Relaxed crystal structures

Zn2P2O7 (C2/c), relaxed in r2SCAN:
{"group": "C2/c", "cell": {"a": 19.649, "b": 8.263, "c": 9.131, "beta": 99.79}, "sites": [["Zn", "8f", 0.0143, 0.1873, 0.0399], ["Zn", "8f", 0.1632, 0.3184, 0.1617], ["Zn", "8f", 0.1842, 0.3117, 0.7104], ["P", "8f", 0.0658, 0.4794, 0.8614], ["P", "8f", 0.1027, 0.0083, 0.3198], ["P", "8f", 0.2385, 0.0199, 0.5374], ["O", "4e", 0, 0.5897, 0.25], ["O", "8f", 0.0405, 0.0062, 0.9], ["O", "8f", 0.0495, 0.3616, 0.4272], ["O", "8f", 0.0829, 0.3438, 0.9759], ["O", "8f", 0.0942, 0.152, 0.2127], ["O", "8f", 0.1199, 0.1445, 0.7466], ["O", "8f", 0.1233, 0.493, 0.7677], ["O", "8f", 0.1642, 0.0623, 0.4488], ["O", "8f", 0.2113, 0.4896, 0.5729], ["O", "8f", 0.2344, 0.1419, 0.1168], ["O", "8f", 0.2454, 0.3394, 0.3547]]}

Zn2As2O7 (C2/c), relaxed in r2SCAN:
{"group": "C2/c", "cell": {"a": 20.171, "b": 8.422, "c": 9.659, "beta": 100.04}, "sites": [["Zn", "8f", 0.0158, 0.1853, 0.0377], ["Zn", "8f", 0.164, 0.3152, 0.1651], ["Zn", "8f", 0.1845, 0.3136, 0.7078], ["As", "8f", 0.0684, 0.4832, 0.8679], ["As", "8f", 0.0984, 0.0017, 0.3135], ["As", "8f", 0.2408, 0.0186, 0.539], ["O", "4e", 0, 0.5942, 0.25], ["O", "8f", 0.0315, 0.0123, 0.8956], ["O", "8f", 0.0517, 0.3473, 0.4411], ["O", "8f", 0.0861, 0.3337, 0.984], ["O", "8f", 0.0925, 0.1597, 0.2056], ["O", "8f", 0.1159, 0.1611, 0.7331], ["O", "8f", 0.1306, 0.4986, 0.7728], ["O", "8f", 0.1603, 0.0617, 0.4535], ["O", "8f", 0.2071, 0.4916, 0.5785], ["O", "8f", 0.2372, 0.1544, 0.1243], ["O", "8f", 0.2443, 0.3263, 0.3517]]}

Cd2P2O7 (C2/c), relaxed in r2SCAN:
{"group": "C2/c", "cell": {"a": 10.329, "b": 8.9, "c": 6.802, "beta": 119.02}, "sites": [["Cd", "8f", 0.2482, 0.0572, 0.4828], ["P", "8f", 0.0438, 0.2576, 0.0061], ["O", "4e", 0, 0.7137, 0.25], ["O", "8f", 0.1017, 0.2468, 0.4899], ["O", "8f", 0.133, 0.1129, 0.0876], ["O", "8f", 0.1331, 0.3968, 0.1276]]}

Cd2As2O7 (C2/c), relaxed in r2SCAN:
{"group": "C2/c", "cell": {"a": 10.748, "b": 9.113, "c": 6.965, "beta": 117.82}, "sites": [["Cd", "8f", 0.2498, 0.4446, 0.5156], ["As", "8f", 0.0454, 0.2574, 0.0192], ["O", "4e", 0, 0.7022, 0.25], ["O", "8f", 0.1085, 0.2461, 0.4764], ["O", "8f", 0.1383, 0.1019, 0.1011], ["O", "8f", 0.1391, 0.4076, 0.1418]]}

Zn2Sb2O7 (C2/c), relaxed in r2SCAN:
{"group": "C2/c", "cell": {"a": 20.783, "b": 9.528, "c": 10.538, "beta": 116.21}, "sites": [["Zn", "8f", 0.0004, 0.2256, -0.0055], ["Zn", "8f", 0.1659, 0.2647, 0.1687], ["Zn", "8f", 0.1674, 0.2836, 0.6645], ["Sb", "8f", 0.0911, 0.4977, 0.9059], ["Sb", "8f", 0.0754, -0.0038, 0.2607], ["Sb", "8f", 0.2581, 0.0068, 0.5727], ["O", "4e", 0, 0.5234, 0.25], ["O", "8f", 0.029, 0.011, 0.886], ["O", "8f", 0.0775, 0.3326, 0.484], ["O", "8f", 0.084, 0.3257, 0.9886], ["O", "8f", 0.0828, 0.1683, 0.178], ["O", "8f", 0.0889, 0.1734, 0.6825], ["O", "8f", 0.1375, 0.5008, 0.7808], ["O", "8f", 0.1666, 0.0158, 0.4166], ["O", "8f", 0.1955, 0.4909, 0.5526], ["O", "8f", 0.2463, 0.1644, 0.1509], ["O", "8f", 0.2511, 0.3224, 0.3453]]}

Zn2Sb2O7 (C2/c), relaxed in r2SCAN:
{"group": "C2/c", "cell": {"a": 11.904, "b": 9.541, "c": 6.215, "beta": 117.66}, "sites": [["Zn", "8f", 0.2479, 0.0228, 0.4887], ["Sb", "8f", 0.0648, 0.2531, 0.0893], ["O", "4e", 0, 0.7239, 0.25], ["O", "8f", 0.1065, 0.2477, 0.4452], ["O", "8f", 0.1525, 0.0814, 0.1351], ["O", "8f", 0.1589, 0.4223, 0.1616]]}
